Relaxed surfaces of ZrCs2Br6 (Fm-3m)

Miller indices refer to the conventional cell with roughly a = 10.9 Å. A slab's termination, or an adsorbate's site, needn't be the most stable one. Unless it was free, the lattice is the bulk crystal's, which may come from another functional.

A (111) slab (12 Br, 4 Cs and 2 Zr atoms), relaxed in r2SCAN+rVV10:
18
Lattice="7.6411 0 0 -3.8206 6.6174 0 0 0 25.7384" pbc="T T F"
Br 0 2.164 8.228
Br -1.946 5.535 8.228
Br 1.946 5.535 8.228
Cs 3.821 2.206 8.368
Zr 0 0 9.708
Br 1.851 1.069 11.27
Br 5.79 1.069 11.27
Cs 0 4.412 11.326
Br 3.821 4.48 11.27
Cs 0 0 14.412
Br -1.851 3.343 14.468
Br 1.851 3.343 14.468
Br 0 6.549 14.468
Zr 0 4.412 16.03
Cs 3.821 2.206 17.37
Br 0 2.248 17.511
Br -1.874 5.494 17.511
Br 1.874 5.494 17.511

A (331) slab (30 Br, 10 Cs and 5 Zr atoms), relaxed in r2SCAN+rVV10:
45
Lattice="7.6411 0 0 3.8206 16.6534 0 0 0 29.9297" pbc="T T F"
Br 1.906 1.337 8.218
Br 5.736 1.337 8.218
Br 7.641 4.328 9.413
Cs 3.821 4.312 9.538
Zr 7.641 1.748 9.927
Br 3.821 15.85 10.63
Br 1.949 7.468 10.66
Br 5.692 7.468 10.66
Cs 7.641 15.993 10.718
Br 1.83 2.196 11.839
Br 5.812 2.196 11.839
Br 3.821 10.476 11.9
Cs 7.641 10.393 12.029
Zr 3.821 7.9 12.441
Cs 7.641 5.243 13.103
Br 3.821 5.343 13.095
Br 5.79 13.594 13.139
Br 9.492 13.594 13.139
Cs 7.641 0.046 14.313
Br 1.97 8.305 14.296
Br 5.672 8.305 14.296
Br 7.641 16.589 14.364
Zr 7.641 14.024 14.965
Br 1.851 3.089 15.634
Br 5.79 3.089 15.633
Cs 3.821 11.348 15.617
Br 7.641 11.459 15.566
Br 7.641 6.051 16.835
Cs 3.82 6.151 16.826
Br 5.79 14.454 16.79
Br 9.492 14.454 16.79
Zr 7.641 3.494 17.488
Cs 3.82 1.001 17.9
Br 7.641 0.918 18.03
Br 5.65 9.198 18.091
Br 9.632 9.198 18.091
Cs 7.641 12.055 19.211
Br 1.871 3.927 19.269
Br 5.77 3.927 19.269
Br 3.821 12.198 19.3
Zr 3.82 9.646 20.003
Cs 7.641 7.082 20.392
Br 3.82 7.066 20.516
Br 5.726 10.057 21.712
Br 9.556 10.057 21.712

A (110) slab (18 Br, 6 Cs and 3 Zr atoms), relaxed in r2SCAN+rVV10:
27
Lattice="7.6411 0 0 0 10.8061 0 0 0 27.754" pbc="T T F"
Br 1.905 0 8.209
Br 5.736 0 8.209
Zr 0 0 9.966
Br 0 2.637 10.067
Br 0 8.169 10.067
Cs 3.821 2.539 10.187
Cs 3.821 8.267 10.187
Br 1.829 0 11.929
Br 5.812 0 11.929
Br 1.968 5.403 12.003
Br 5.673 5.403 12.003
Cs 0 2.657 13.877
Br 3.821 2.77 13.877
Zr 3.821 5.403 13.877
Br 3.821 8.036 13.877
Cs 0 8.149 13.877
Br 1.829 0 15.825
Br 5.812 0 15.825
Br 1.968 5.403 15.751
Br 5.673 5.403 15.751
Cs 3.821 2.539 17.567
Cs 3.821 8.267 17.567
Br 0 2.637 17.687
Br 0 8.169 17.687
Zr 0 0 17.788
Br 1.905 0 19.545
Br 5.736 0 19.545

A (311) slab (24 Br, 8 Cs and 4 Zr atoms), relaxed in r2SCAN+rVV10:
36
Lattice="7.6411 0 0 -3.8206 12.6713 0 0 0 30.9296" pbc="T T F"
Br 0 1.222 8.235
Br -1.965 10.969 9.833
Br 1.965 10.969 9.833
Cs 0 4.342 10.03
Zr 3.821 12.663 10.504
Br 1.859 1.675 11.435
Br 5.782 1.675 11.435
Br 0 7.944 11.362
Cs 3.821 8.309 11.563
Cs 0 11.589 12.935
Br 1.9 5.255 13.008
Br 5.741 5.255 13.008
Br 3.821 11.603 12.995
Zr 0 6.918 13.816
Cs 0 2.258 14.61
Br -1.83 8.616 14.604
Br 1.83 8.616 14.604
Br 3.821 2.326 14.785
Br 0 5.737 16.145
Cs 3.821 5.806 16.32
Br -1.83 12.119 16.326
Br 1.83 12.119 16.326
Zr 3.821 1.145 17.113
Br 1.92 2.809 17.922
Br 5.721 2.809 17.922
Br 3.821 9.132 17.935
Cs 0 9.146 17.994
Cs 3.821 12.426 19.367
Br 1.962 6.388 19.495
Br 5.679 6.388 19.495
Br 3.821 0.119 19.568
Zr 3.821 8.072 20.426
Cs 3.821 3.722 20.9
Br -1.965 9.766 21.097
Br 1.965 9.766 21.097
Br 3.821 6.841 22.695

A (111) slab (18 Br, 6 Cs and 3 Zr atoms), relaxed in r2SCAN+rVV10 with the first 9 atoms held:
27
Lattice="7.6411 0 0 -3.8206 6.6174 0 0 0 31.9773" pbc="T T F"
Cs 0 0 14.429
Br -1.866 3.334 14.465
Br 1.866 3.334 14.465
Br 0 6.567 14.465
Zr 0 4.412 15.989
Cs 3.821 2.206 17.548
Br 0 2.256 17.513
Br -1.866 5.489 17.513
Br 1.866 5.489 17.513
Br 0 2.164 8.228
Br -1.946 5.535 8.228
Br 1.946 5.535 8.228
Cs 3.821 2.206 8.368
Zr 0 0 9.708
Br 1.851 1.069 11.27
Br 5.79 1.069 11.27
Cs 0 4.412 11.326
Br 3.821 4.48 11.27
Br 1.969 1.137 20.707
Br 5.672 1.137 20.707
Br 3.821 4.344 20.707
Cs 0 4.412 20.651
Zr 3.821 2.206 22.269
Cs 0 0 23.609
Br 3.821 0.042 23.75
Br 1.946 3.288 23.75
Br 5.695 3.288 23.75
